Relaxed crystal structures

Cu3Ti3S8 (R-3m), relaxed in r2SCAN:
{"group": "R-3m", "cell": {"a": 7.008, "c": 17.444}, "sites": [["Cu", "3a", 0, 0, 0], ["Cu", "6c", 0, 0, 0.3782], ["Ti", "9d", 0.5, 0, 0.5], ["S", "6c", 0, 0, 0.2467], ["S", "18h", 0.1585, 0.8415, 0.0865]]}

Cu9S5 (R-3m), relaxed in PBEsol:
{"group": "R-3m", "cell": {"a": 3.822, "c": 47.364}, "sites": [["Cu", "3a", 0, 0, 0], ["Cu", "6c", 0, 0, 0.1482], ["Cu", "6c", 0, 0, 0.251], ["Cu", "6c", 0, 0, 0.3612], ["Cu", "6c", 0, 0, 0.4492], ["S", "3b", 0, 0, 0.5], ["S", "6c", 0, 0, 0.0997], ["S", "6c", 0, 0, 0.2982]]}

Ti3S4 (C2/m), relaxed in r2SCAN:
{"group": "C2/m", "cell": {"a": 13.25, "b": 3.378, "c": 6.015, "beta": 116.56}, "sites": [["Ti", "2a", 0, 0, 0], ["Ti", "4i", 0.2548, 0, 0.2778], ["S", "4i", 0.1208, 0, 0.4502], ["S", "4i", 0.3691, 0, 0.0335]]}

CuTi5S10 (P-1), relaxed in r2SCAN:
{"group": "P-1", "cell": {"a": 5.919, "b": 6.772, "c": 8.305, "alpha": 107.2, "beta": 110.76, "gamma": 90.09}, "sites": [["Cu", "1a", 0, 0, 0], ["Ti", "1e", 0.5, 0.5, 0], ["Ti", "2i", 0.0979, 0.6952, 0.2068], ["Ti", "2i", 0.306, 0.1008, 0.601], ["S", "2i", 0.0152, 0.9549, 0.6967], ["S", "2i", 0.1888, 0.4457, 0.7026], ["S", "2i", 0.2145, 0.3517, 0.0967], ["S", "2i", 0.3816, 0.8445, 0.102], ["S", "2i", 0.4155, 0.7546, 0.4989]]}
